Relaxed structures from a DFT study of interstitial H near the interface of amorphous Al2O3 on amorphous InGaZnO4

They can include metastable forms and reference structures, such as a clean host or a free molecule. Learned potentials proposed many of the starting structures, and made any amorphous part.

A periodic cell (Al52Ga20HIn20O158Zn20, charge -1), relaxed in r2SCAN:
271
Lattice="11 0 0 0 11 0 0 0 25.6374" pbc="T T T"
O 7.591 9.474 0.225
O 0.308 9.911 0.234
Ga 8.321 3.758 0.314
In 2.585 3.946 0.489
Zn 6.976 0.252 0.687
Zn 3.587 0.538 0.705
O 5.728 7.18 0.677
Ga 5.706 5.292 1.087
O 8.973 5.335 1.11
In 3.595 7.505 1.091
O 1.405 7.712 1.148
In 9.432 9.085 1.053
O 5.851 3.227 1.176
In 10.958 6.141 1.202
O 3.85 5.38 1.313
O 3.095 2.21 1.643
O 9.111 2.666 1.599
Zn 0.013 2.888 1.641
O 3.366 9.796 1.593
O 0.427 0.965 1.736
Zn 1.487 9.641 1.845
O 0.941 4.467 2.196
O 5.828 0.287 2.338
O 8.803 10.613 2.429
Ga 5.814 2.117 2.576
O 9.647 7.548 2.552
O 6.394 5.544 2.876
Zn 8.442 5.824 2.974
Ga 10.375 0.3 3.075
O 4.292 7.677 3.103
Ga 2.849 2.03 3.438
Zn 8.872 2.886 3.5
O 0.401 9.724 3.486
In 4.277 9.859 3.498
O 1.047 6.71 3.715
O 7.189 2.082 3.801
O 4.603 2.675 3.89
Zn 4.985 4.688 3.984
Ga 1.331 4.866 3.992
Ga 10.739 7.984 3.993
O 2.91 0.35 4.114
In 7.381 10.916 4.103
O 9.366 4.558 4.254
Zn 2.871 7.108 4.295
In 6.024 7.308 4.32
O 1.629 2.994 4.37
O 6.046 9.371 4.426
O 10.108 1.47 4.462
O 3.199 5.173 4.573
O 7.922 6.874 5.013
Zn 1.613 10.213 5.021
O 2.946 8.834 5.129
O 8.767 10.044 5.439
Ga 5.692 2.415 5.518
O 6.174 4.215 5.527
Zn 0.128 2.942 5.674
O 10.655 8.116 5.794
O 6.556 0.869 5.9
O 0.847 4.902 5.912
In 8.296 4.962 5.975
O 5.009 6.827 6.124
In 9.74 0.552 6.447
In 2.783 4.043 6.407
O 4.119 2.32 6.587
In 8.662 8.231 6.6
O 0.772 10.758 6.67
Zn 0.297 6.523 6.79
O 9.683 2.645 6.984
In 3.787 8.258 6.981
Zn 2.714 0.919 7.143
O 1.474 2.514 7.189
O 4.114 10.394 7.291
Zn 5.645 5.407 7.358
O 9.401 6.285 7.392
O 1.717 7.674 7.637
In 6.325 10.801 7.631
O 7.407 4.431 7.792
O 7.024 8.797 7.775
Ga 0.766 9.271 7.809
O 4.011 4.503 8.027
O 8.419 0.407 8.098
In 8.079 2.548 8.495
O 6.079 1.866 8.604
Ga 4.421 2.711 8.558
O 10.079 9.037 8.587
In 0.241 3.058 8.821
Zn 8.497 5.524 9.027
O 3.342 1.186 9.145
O 4.176 8.336 9.051
O 5.923 6.131 9.236
O 1.907 9.882 9.176
Ga 3.859 10.227 9.21
O 10.919 1.138 9.554
O 9.42 3.818 9.618
In 6.271 8.17 9.654
O 5.706 10.388 9.75
Zn 2.196 7.859 9.866
In 9.348 10.902 9.937
O 1.744 3.843 9.988
Zn 1.621 0.529 10.127
Ga 9.962 7.892 10.113
O 8.283 7.083 10.209
Ga 4.683 5.284 10.289
O 4.583 3.414 10.366
O 0.452 6.912 10.363
Zn 6.128 1.225 10.52
O 8.078 1.493 10.545
O 3.172 6.315 10.718
Ga 2.938 2.968 11.187
O 9.757 9.369 11.27
O 2.946 8.968 11.437
In 1.294 5.328 11.54
O 2.178 1.386 11.717
In 9.177 2.841 11.692
Zn 7.513 6.269 11.95
Ga 4.156 7.512 11.917
O 5.45 5.98 11.962
O 5.762 8.605 12.007
O 10.956 3.719 12.14
O 5.344 1.279 12.223
O 8.145 4.538 12.389
O 2.894 4.199 12.525
Zn 5.018 10.411 12.635
O 10.123 1.152 12.774
Ga 0.948 1.312 13.075
Ga 9.826 8.894 13.065
O 8.275 7.744 13.155
Ga 2.38 9.223 13.251
H 3.631 10.483 13.332
Zn 4.386 4.932 13.408
O 0.574 8.275 13.38
O 3.343 7.441 13.537
O 0.702 5.588 13.631
Ga 5.98 2.083 13.703
O 7.833 2.236 13.836
Ga 6.677 8.44 13.754
Al 0.031 4.012 13.886
O 1.36 10.746 13.931
O 5.907 3.888 14.008
Al 7.795 4.1 14.066
O 6.437 10.216 14.123
O 1.023 2.632 14.336
O 9.475 9.907 14.539
Al 0.712 6.994 14.601
In 9.319 1.026 14.782
O 9.515 3.95 14.836
O 7.482 5.6 15.052
O 5.763 7.627 15.242
O 2.954 9.189 15.222
O 4.145 5.705 15.343
Al 3.626 7.526 15.348
O 5.38 1.466 15.391
O 10.236 7.234 15.537
Al 1.827 10.44 15.634
Al 6.25 10.944 15.708
Al 5.84 5.704 15.837
O 1.982 6.735 15.757
O 3.086 3.384 15.867
Al 8.705 6.47 16.03
Al 9.822 8.963 15.995
Al 1.396 2.52 16.108
Al 2.505 5.044 16.123
O 7.893 0.282 16.277
O 2.212 0.975 16.323
O 10.525 1.888 16.384
Al 4.618 2.751 16.432
O 0.723 4.256 16.408
O 8.227 8.211 16.387
O 0.384 9.705 16.446
Al 9.86 3.585 16.67
O 5.757 4.102 16.783
O 5.547 9.765 16.808
Al 6.535 8.219 16.937
O 8.088 2.814 17.22
O 8.944 5.15 17.211
O 3.981 7.68 17.307
O 6.639 6.389 17.395
Al 7.297 4.327 17.624
Al 7.942 1.169 17.801
Al 4.189 9.334 17.846
O 2.719 10.179 17.804
O 4.302 1.908 17.939
O 2.622 5.223 17.894
O 1.537 2.529 18.13
Al 0.969 9.586 18.143
Al 2.634 1.036 18.174
Al 2.763 6.894 18.351
O 10.292 3.484 18.535
Al 1.143 4.326 18.491
O 1.383 7.938 18.571
O 6.514 0.551 18.662
O 6.78 8.513 18.721
O 10.21 9.087 18.68
O 9.342 0.839 18.814
Al 10.908 1.808 18.779
O 0.846 0.199 18.918
O 0.114 5.747 18.871
Al 9.471 5.033 19.234
Al 7.22 6.794 19.152
O 7.478 4.721 19.343
Al 10.703 7.427 19.304
O 8.949 6.816 19.38
Al 5.128 1.51 19.486
O 4.583 9.352 19.644
Al 9.504 10.32 19.711
Al 6.407 9.977 19.792
O 3.353 0.898 19.929
O 3.478 6.774 19.97
O 1.867 4.272 20.312
O 5.968 6.393 20.357
O 0.448 1.911 20.549
O 5.998 2.8 20.468
O 8.003 10.19 20.541
Al 0.984 0.191 20.789
Al 6.171 4.625 20.781
Al 4.868 7.773 20.754
O 5.591 0.35 20.896
O 2.079 9.75 20.884
O 9.797 4.694 20.967
Al 2.96 5.474 21.033
O 0.135 7.452 21.029
Al 3.773 10.466 20.964
O 10.44 10.39 21.16
Al 1.343 3.044 21.47
O 6.226 8.769 21.488
O 4.39 4.576 21.626
Al 6.611 1.655 21.826
Al 0.094 5.765 21.832
Al 1.689 8.158 21.792
O 3.645 8.259 22.029
O 1.871 6.278 22.175
Al 7.609 9.614 22.159
O 8.277 2.337 22.262
O 7.202 4.854 22.306
Al 8.88 4.188 22.397
O 2.716 2.458 22.502
O 1.033 0.43 22.606
O 0.498 4.003 22.659
O 3.895 10.936 22.78
Al 4.164 3.379 22.913
Al 10.625 10.226 22.927
O 7.008 0.102 23.035
O 9.07 9.069 23.03
O 5.632 2.409 23.135
O 9.815 5.928 23.114
Al 2.506 0.866 23.334
O 0.774 8.823 23.299
O 5.043 6.427 23.63
Al 4.166 7.899 23.65
Al 6.598 5.752 23.717
Al 9.301 7.45 23.782
Al 5.371 10.819 23.762
Al 8.716 1.716 23.881
O 10.008 0.53 24.221
O 9.335 3.538 24.206
O 7.6 7.15 24.211
Al 0.116 3.954 24.34
O 5.377 9.114 24.273
O 4.075 3.482 24.684
O 2.849 8.034 24.783
O 2.188 0.555 24.998
Al 5.73 2.648 25.024
Al 1.065 8.374 25.03
O 6.715 4.599 25.102
O 5.219 0.813 25.239
O 7.52 1.956 25.192
O 1.002 5.165 25.239
Al 6.579 8.21 25.216
O 0.612 2.589 25.344
O 10.279 7.655 25.255
Al 0.473 0.75 25.507

A periodic cell (Al52Ga20HIn20O158Zn20, charge -1), relaxed in r2SCAN:
271
Lattice="11 0 0 0 11 0 0 0 25.6374" pbc="T T T"
O 7.574 9.48 0.242
O 0.281 9.906 0.229
Ga 8.274 3.735 0.286
In 2.56 3.938 0.483
Zn 6.863 0.24 0.615
O 5.704 7.168 0.643
Zn 3.609 0.518 0.7
O 8.951 5.32 1.042
Ga 5.68 5.284 1.081
In 3.574 7.509 1.086
O 1.38 7.699 1.121
In 9.412 9.088 1.088
O 5.856 3.231 1.165
In 10.937 6.127 1.153
O 3.824 5.382 1.307
O 3.071 2.205 1.614
O 9.047 2.652 1.581
Zn 10.951 2.866 1.632
O 3.348 9.748 1.555
O 0.404 0.952 1.725
Zn 1.48 9.632 1.827
O 5.607 0.316 2.143
O 0.888 4.446 2.176
Ga 5.788 2.082 2.549
O 9.665 7.497 2.534
O 8.844 10.506 2.598
O 6.391 5.555 2.868
Zn 8.434 5.771 2.899
Ga 10.421 0.291 3.119
O 4.351 7.707 3.095
Ga 2.86 2.002 3.409
In 4.371 9.897 3.418
Zn 8.816 2.828 3.494
O 0.446 9.698 3.497
O 1.118 6.698 3.69
O 7.139 1.956 3.798
O 4.604 2.665 3.873
Zn 5.001 4.686 4.005
Ga 1.322 4.84 3.957
Ga 10.783 7.937 3.954
O 2.932 0.312 4.069
O 9.26 4.535 4.215
Zn 2.933 7.106 4.3
In 6.09 7.363 4.285
O 6.173 9.444 4.346
O 10.049 1.493 4.424
O 1.648 2.959 4.355
In 7.618 10.935 4.388
O 3.196 5.161 4.547
Zn 1.672 10.144 5.007
O 7.952 6.941 5.051
O 3.056 8.822 5.152
Ga 5.691 2.355 5.501
O 6.175 4.158 5.524
Zn 0.052 2.751 5.621
O 10.71 8.07 5.748
O 0.766 4.815 5.837
O 8.904 10.152 5.838
In 8.243 5.005 5.939
O 6.624 0.892 6.046
O 5.097 6.798 6.094
In 2.715 3.955 6.299
O 4.069 2.243 6.515
Zn 0.312 6.462 6.693
In 8.737 8.217 6.683
O 0.977 10.662 6.754
In 3.971 8.276 6.961
Zn 2.694 0.855 7.12
O 1.421 2.458 7.141
O 9.675 2.486 7.104
In 9.922 0.366 7.182
Zn 5.61 5.357 7.371
O 9.436 6.245 7.364
O 4.178 10.374 7.373
O 1.837 7.556 7.582
O 7.407 4.468 7.786
O 6.977 8.766 7.795
Ga 0.908 9.146 7.836
In 6.365 10.811 7.787
O 3.932 4.469 7.918
O 10.171 8.915 8.425
In 7.999 2.576 8.512
Ga 4.321 2.696 8.452
O 8.326 0.336 8.557
O 5.979 1.888 8.564
In 0.206 3.038 8.766
Zn 8.554 5.54 9.003
O 3.229 1.185 9.111
O 4.191 8.307 9.087
O 10.834 0.981 9.311
O 5.879 6.078 9.279
Ga 3.832 10.214 9.267
O 1.933 9.712 9.357
O 9.447 3.863 9.595
Zn 2.267 7.562 9.574
In 6.292 8.12 9.662
O 1.645 3.952 9.921
O 5.604 10.431 9.932
Ga 9.982 7.977 10.049
Zn 1.486 0.438 10.135
O 8.315 7.1 10.19
O 4.52 3.394 10.306
Ga 4.697 5.259 10.396
O 0.479 6.985 10.383
Zn 5.916 1.491 10.521
In 9.239 0.29 10.576
O 7.81 1.903 10.585
O 3.188 6.392 10.792
Ga 2.813 2.995 11.02
O 9.765 9.379 11.268
O 2.057 1.448 11.601
In 1.262 5.402 11.595
In 9.112 3.088 11.672
O 3.419 9.358 11.845
Zn 7.491 6.361 11.957
Ga 4.223 7.503 12.004
O 5.935 8.426 11.966
O 5.396 5.906 12.051
O 10.865 3.936 12.171
Zn 5.127 10.309 12.246
O 5.291 1.201 12.267
O 9.781 1.149 12.426
O 2.837 4.164 12.433
O 8.019 4.634 12.459
Ga 9.839 8.879 13.048
O 8.317 7.742 13.22
Ga 2.308 9.132 13.335
Ga 2.106 1.433 13.447
Zn 4.285 4.828 13.443
O 0.579 8.221 13.4
O 3.247 7.359 13.53
Ga 5.912 2.029 13.745
O 0.862 5.521 13.798
Ga 6.712 8.435 13.806
H 3.549 1.721 13.867
O 7.761 2.252 13.928
Al 0.03 3.996 13.917
O 1.498 10.745 13.93
O 5.815 3.84 14.062
Al 7.713 4.086 14.106
O 6.296 10.186 14.065
O 0.871 2.502 14.319
O 9.53 9.949 14.489
In 9.419 1.082 14.594
Al 0.695 6.971 14.683
O 9.482 3.953 14.823
O 7.425 5.588 15.076
O 3.112 9.237 15.129
O 5.715 7.605 15.226
O 4.093 5.694 15.345
Al 3.651 7.518 15.344
O 5.386 1.445 15.463
O 10.197 7.247 15.555
Al 1.919 10.406 15.695
Al 6.262 10.923 15.677
O 3.019 3.397 15.844
O 1.979 6.826 15.843
Al 5.789 5.689 15.851
Al 8.655 6.478 16.028
Al 9.788 9.005 15.978
Al 1.31 2.529 16.123
Al 2.44 5.063 16.107
O 7.922 0.245 16.207
O 2.175 1.004 16.297
O 8.171 8.239 16.316
O 10.474 1.892 16.382
Al 4.568 2.759 16.416
O 0.67 4.27 16.375
O 0.415 9.661 16.389
Al 9.792 3.58 16.66
O 5.7 4.111 16.812
O 5.54 9.759 16.788
Al 6.5 8.216 16.938
O 8.047 2.815 17.202
O 8.901 5.154 17.204
O 3.985 7.686 17.3
O 6.613 6.402 17.388
Al 7.256 4.318 17.627
Al 7.93 1.145 17.724
O 2.692 10.166 17.675
Al 4.181 9.342 17.827
O 4.247 1.929 17.928
O 2.578 5.222 17.88
O 1.49 2.541 18.105
Al 0.934 9.579 18.108
Al 2.595 1.053 18.154
Al 2.733 6.899 18.317
O 10.253 3.489 18.523
Al 1.105 4.332 18.494
O 6.494 0.554 18.614
O 1.362 7.952 18.572
O 10.175 9.093 18.619
O 6.761 8.519 18.711
O 9.317 0.828 18.775
Al 10.867 1.808 18.751
O 0.079 5.758 18.844
O 0.845 0.199 18.87
Al 7.191 6.798 19.148
Al 9.437 5.043 19.218
O 7.451 4.737 19.335
Al 10.675 7.434 19.285
Al 5.109 1.517 19.448
O 8.921 6.831 19.36
O 4.547 9.362 19.614
Al 9.47 10.316 19.679
Al 6.38 9.99 19.768
O 3.316 0.881 19.889
O 3.447 6.776 19.941
O 1.827 4.268 20.293
O 5.936 6.4 20.346
O 5.972 2.809 20.428
O 0.423 1.903 20.515
O 7.977 10.192 20.515
Al 4.833 7.774 20.737
Al 0.966 0.186 20.757
Al 6.136 4.63 20.769
O 2.051 9.742 20.848
O 5.564 0.363 20.856
O 9.769 4.705 20.948
Al 3.74 10.465 20.936
Al 2.925 5.476 21.003
O 0.102 7.459 21.008
O 10.422 10.381 21.118
Al 1.307 3.036 21.453
O 6.186 8.787 21.458
O 4.353 4.577 21.592
Al 6.584 1.671 21.793
Al 0.061 5.771 21.819
Al 1.66 8.158 21.773
O 3.613 8.261 22.01
O 1.838 6.277 22.148
Al 7.581 9.615 22.132
O 8.255 2.337 22.227
O 7.178 4.861 22.283
Al 8.853 4.188 22.378
O 2.686 2.457 22.482
O 1.012 0.428 22.572
O 0.46 3.995 22.638
O 3.86 10.933 22.736
Al 4.128 3.391 22.892
Al 10.599 10.227 22.897
O 6.977 0.106 22.994
O 9.041 9.071 22.999
O 5.609 2.442 23.09
O 9.786 5.936 23.099
Al 2.479 0.863 23.32
O 0.747 8.826 23.278
O 5.016 6.427 23.581
Al 4.141 7.897 23.633
Al 6.571 5.757 23.697
Al 5.339 10.812 23.706
Al 8.693 1.71 23.849
Al 9.274 7.457 23.77
O 9.986 0.523 24.187
O 9.306 3.53 24.177
O 7.572 7.159 24.193
Al 0.088 3.933 24.322
O 5.361 9.117 24.252
O 4.047 3.496 24.661
O 2.824 8.029 24.76
O 2.174 0.545 24.986
Al 5.705 2.667 24.985
Al 1.04 8.377 25.014
O 5.173 0.837 25.143
O 7.485 1.95 25.149
O 6.676 4.591 25.068
O 0.986 5.144 25.209
O 10.247 7.666 25.243
Al 6.562 8.218 25.208
O 0.571 2.571 25.332
Al 0.458 0.738 25.499

A periodic cell (Al52Ga20HIn20O158Zn20, charge -1), relaxed in r2SCAN:
271
Lattice="11 0 0 0 11 0 0 0 25.6374" pbc="T T T"
O 7.588 9.485 0.243
Ga 8.322 3.76 0.325
O 0.293 9.917 0.262
In 2.588 3.952 0.505
Zn 6.952 0.257 0.673
Zn 3.582 0.527 0.684
O 5.748 7.197 0.774
Ga 5.708 5.3 1.104
O 8.982 5.329 1.139
In 3.594 7.505 1.101
In 9.419 9.084 1.072
O 5.85 3.231 1.192
In 10.956 6.141 1.205
O 1.392 7.713 1.184
O 3.851 5.379 1.348
O 3.096 2.198 1.641
O 9.106 2.661 1.615
Zn 0.007 2.892 1.648
O 3.35 9.807 1.609
O 0.432 0.97 1.757
Zn 1.475 9.636 1.864
O 0.94 4.469 2.206
O 5.824 0.282 2.349
O 8.796 10.615 2.454
Ga 5.795 2.113 2.58
O 9.631 7.556 2.58
O 6.393 5.531 2.907
Zn 8.447 5.824 2.99
Ga 10.367 0.308 3.084
O 4.269 7.678 3.123
Ga 2.842 2.022 3.432
Zn 8.845 2.885 3.505
O 0.386 9.728 3.506
In 4.269 9.857 3.5
O 7.16 2.085 3.825
O 1.012 6.697 3.76
O 4.589 2.677 3.897
Zn 4.962 4.687 3.991
Ga 1.311 4.852 4.005
Ga 10.722 7.994 4.019
O 2.923 0.357 4.145
In 7.368 10.905 4.106
O 9.356 4.545 4.277
Zn 2.841 7.104 4.288
In 6.023 7.3 4.305
O 1.62 2.979 4.368
O 6.028 9.364 4.445
O 10.082 1.47 4.481
O 3.177 5.168 4.592
O 7.92 6.872 5.025
Zn 1.603 10.236 5.018
O 2.91 8.829 5.135
O 8.751 10.021 5.443
Ga 5.704 2.406 5.507
O 6.156 4.215 5.545
Zn 0.116 2.903 5.664
O 10.658 8.114 5.834
O 6.567 0.863 5.919
O 0.827 4.861 5.931
In 8.27 4.957 5.982
O 5.018 6.806 6.115
In 2.776 4.016 6.406
In 9.705 0.534 6.456
O 4.13 2.314 6.592
In 8.646 8.22 6.615
O 0.727 10.745 6.652
Zn 0.268 6.479 6.79
In 3.793 8.244 6.945
O 9.689 2.625 7.023
Zn 2.734 0.889 7.127
O 1.48 2.474 7.179
O 4.112 10.367 7.3
Zn 5.628 5.379 7.351
O 9.378 6.265 7.404
O 1.705 7.619 7.641
In 6.293 10.789 7.642
Ga 0.724 9.221 7.739
O 7.398 4.402 7.805
O 7.002 8.787 7.775
O 8.392 0.39 8.117
O 3.988 4.49 8.053
In 8.061 2.531 8.525
O 6.06 1.843 8.625
Ga 4.406 2.685 8.559
O 10.053 9.004 8.567
In 0.204 3.042 8.771
Zn 8.482 5.498 9.04
O 4.164 8.266 9.009
O 3.334 1.162 9.13
O 1.872 9.87 9.088
O 5.907 6.095 9.243
Ga 3.81 10.149 9.226
O 10.869 1.154 9.581
In 6.255 8.139 9.633
O 9.419 3.812 9.654
Zn 2.166 7.725 9.731
O 5.658 10.347 9.765
Zn 1.595 0.533 10.011
O 1.685 3.804 9.994
In 9.316 10.898 9.956
Ga 9.94 7.867 10.091
Ga 4.627 5.26 10.248
O 8.251 7.069 10.209
O 0.406 6.847 10.342
O 4.543 3.395 10.379
Zn 6.096 1.187 10.526
O 8.041 1.494 10.56
O 3.119 6.268 10.737
Ga 2.901 2.927 11.178
O 2.932 8.948 11.248
O 9.733 9.346 11.246
In 1.189 5.238 11.54
O 2.175 1.309 11.659
In 9.189 2.818 11.71
Zn 7.492 6.258 11.948
Ga 4.123 7.487 11.883
O 5.392 5.964 11.964
O 5.714 8.583 11.998
O 5.264 1.265 12.216
O 0.015 3.529 12.282
O 8.17 4.545 12.379
O 2.825 4.131 12.55
Zn 4.987 10.401 12.62
O 10.073 1.016 12.713
Ga 0.881 1.306 12.945
Ga 2.234 9.225 12.948
O 8.242 7.763 13.14
Ga 9.759 8.932 13.051
Zn 4.383 4.823 13.339
O 0.517 8.268 13.3
H 3.614 10.264 13.349
O 3.243 7.644 13.493
O 0.559 5.578 13.559
Ga 5.973 2.059 13.669
Ga 6.643 8.448 13.729
O 7.822 2.198 13.753
O 1.389 10.683 13.816
O 5.919 3.864 13.982
Al 7.8 4.075 14.042
Al 0.113 3.953 14.077
O 6.459 10.241 14.067
O 0.977 2.41 14.371
Al 0.635 6.982 14.529
O 9.514 9.935 14.552
In 9.359 1.079 14.764
O 9.469 3.796 14.838
O 7.488 5.596 15.012
O 4.123 5.69 15.223
O 5.727 7.62 15.192
Al 3.594 7.478 15.254
O 5.397 1.473 15.38
O 10.203 7.254 15.52
O 3.103 9.273 15.515
Al 1.773 10.454 15.516
O 1.958 6.742 15.629
Al 6.327 10.979 15.654
O 3.091 3.371 15.848
Al 5.826 5.708 15.771
O 0.703 4.245 16.027
Al 8.653 6.512 16.034
Al 9.823 8.98 16.01
Al 1.434 2.475 16.12
Al 2.455 5.038 16.063
O 7.944 0.34 16.249
O 2.227 0.898 16.352
Al 4.629 2.758 16.43
O 8.193 8.259 16.351
O 0.429 9.692 16.427
O 10.54 1.874 16.504
Al 9.837 3.586 16.671
O 5.593 9.8 16.722
O 5.75 4.132 16.75
Al 6.495 8.228 16.941
Al 3.938 9.38 17.076
O 8.087 2.86 17.238
O 8.971 5.175 17.172
O 4.025 7.627 17.229
O 6.68 6.393 17.339
Al 7.292 4.391 17.607
Al 7.956 1.209 17.788
O 2.537 5.264 17.832
O 4.3 1.948 17.948
O 2.811 10.185 18.036
O 1.566 2.591 18.072
Al 2.657 1.036 18.23
Al 1.024 9.614 18.156
Al 2.83 6.925 18.372
O 10.339 3.533 18.502
O 1.401 7.934 18.515
O 6.503 0.606 18.592
Al 10.894 1.812 18.693
Al 1.212 4.329 18.672
O 6.787 8.538 18.682
O 10.246 9.127 18.674
O 9.313 0.838 18.844
O 0.867 0.25 18.883
O 0.154 5.746 18.951
Al 7.236 6.839 19.145
Al 9.478 5.066 19.228
O 7.5 4.78 19.323
O 8.979 6.856 19.314
Al 10.74 7.454 19.293
Al 5.135 1.579 19.506
Al 6.355 10.067 19.634
Al 9.436 10.294 19.725
O 4.705 9.348 19.909
O 3.377 0.971 19.977
O 3.494 6.763 19.988
O 5.986 6.439 20.345
O 1.947 4.242 20.36
O 0.458 1.954 20.492
O 5.999 2.888 20.464
O 7.914 10.03 20.515
Al 0.945 0.222 20.774
Al 6.182 4.69 20.803
O 5.687 0.445 20.877
Al 4.91 7.822 20.873
O 2.051 9.778 20.889
Al 3.759 10.479 20.934
O 9.769 4.732 20.965
O 0.125 7.507 21.028
Al 2.97 5.513 21.094
O 10.384 10.449 21.159
Al 1.34 3.023 21.507
O 4.407 4.641 21.695
Al 6.616 1.712 21.831
Al 0.052 5.807 21.828
Al 1.683 8.179 21.822
O 6.216 8.554 21.927
O 3.569 8.178 22.099
O 1.805 6.262 22.183
Al 7.571 9.575 22.194
O 8.283 2.367 22.27
O 7.205 4.898 22.331
Al 8.886 4.217 22.422
O 2.722 2.476 22.54
O 1.017 0.481 22.581
O 0.44 3.98 22.654
O 3.914 10.934 22.753
Al 4.168 3.408 22.944
Al 10.606 10.246 22.928
O 9.077 9.084 23.046
O 7.023 0.113 23.058
O 5.644 2.453 23.146
O 9.791 5.954 23.117
Al 2.511 0.854 23.318
O 0.774 8.865 23.317
Al 4.17 7.916 23.701
Al 6.598 5.782 23.755
O 5.028 6.432 23.794
Al 9.281 7.47 23.808
Al 5.378 10.803 23.766
Al 8.696 1.707 23.885
O 10.009 0.542 24.228
O 9.329 3.548 24.233
Al 0.115 3.937 24.349
O 7.608 7.153 24.298
O 5.299 9.153 24.429
O 4.078 3.495 24.711
O 2.823 8.025 24.816
O 2.177 0.529 24.98
Al 5.732 2.663 25.036
Al 1.054 8.389 25.049
O 6.722 4.604 25.128
O 5.211 0.835 25.23
O 7.517 1.962 25.207
O 0.998 5.153 25.245
O 10.284 7.658 25.27
Al 6.553 8.216 25.264
O 0.616 2.58 25.36
Al 0.471 0.747 25.516
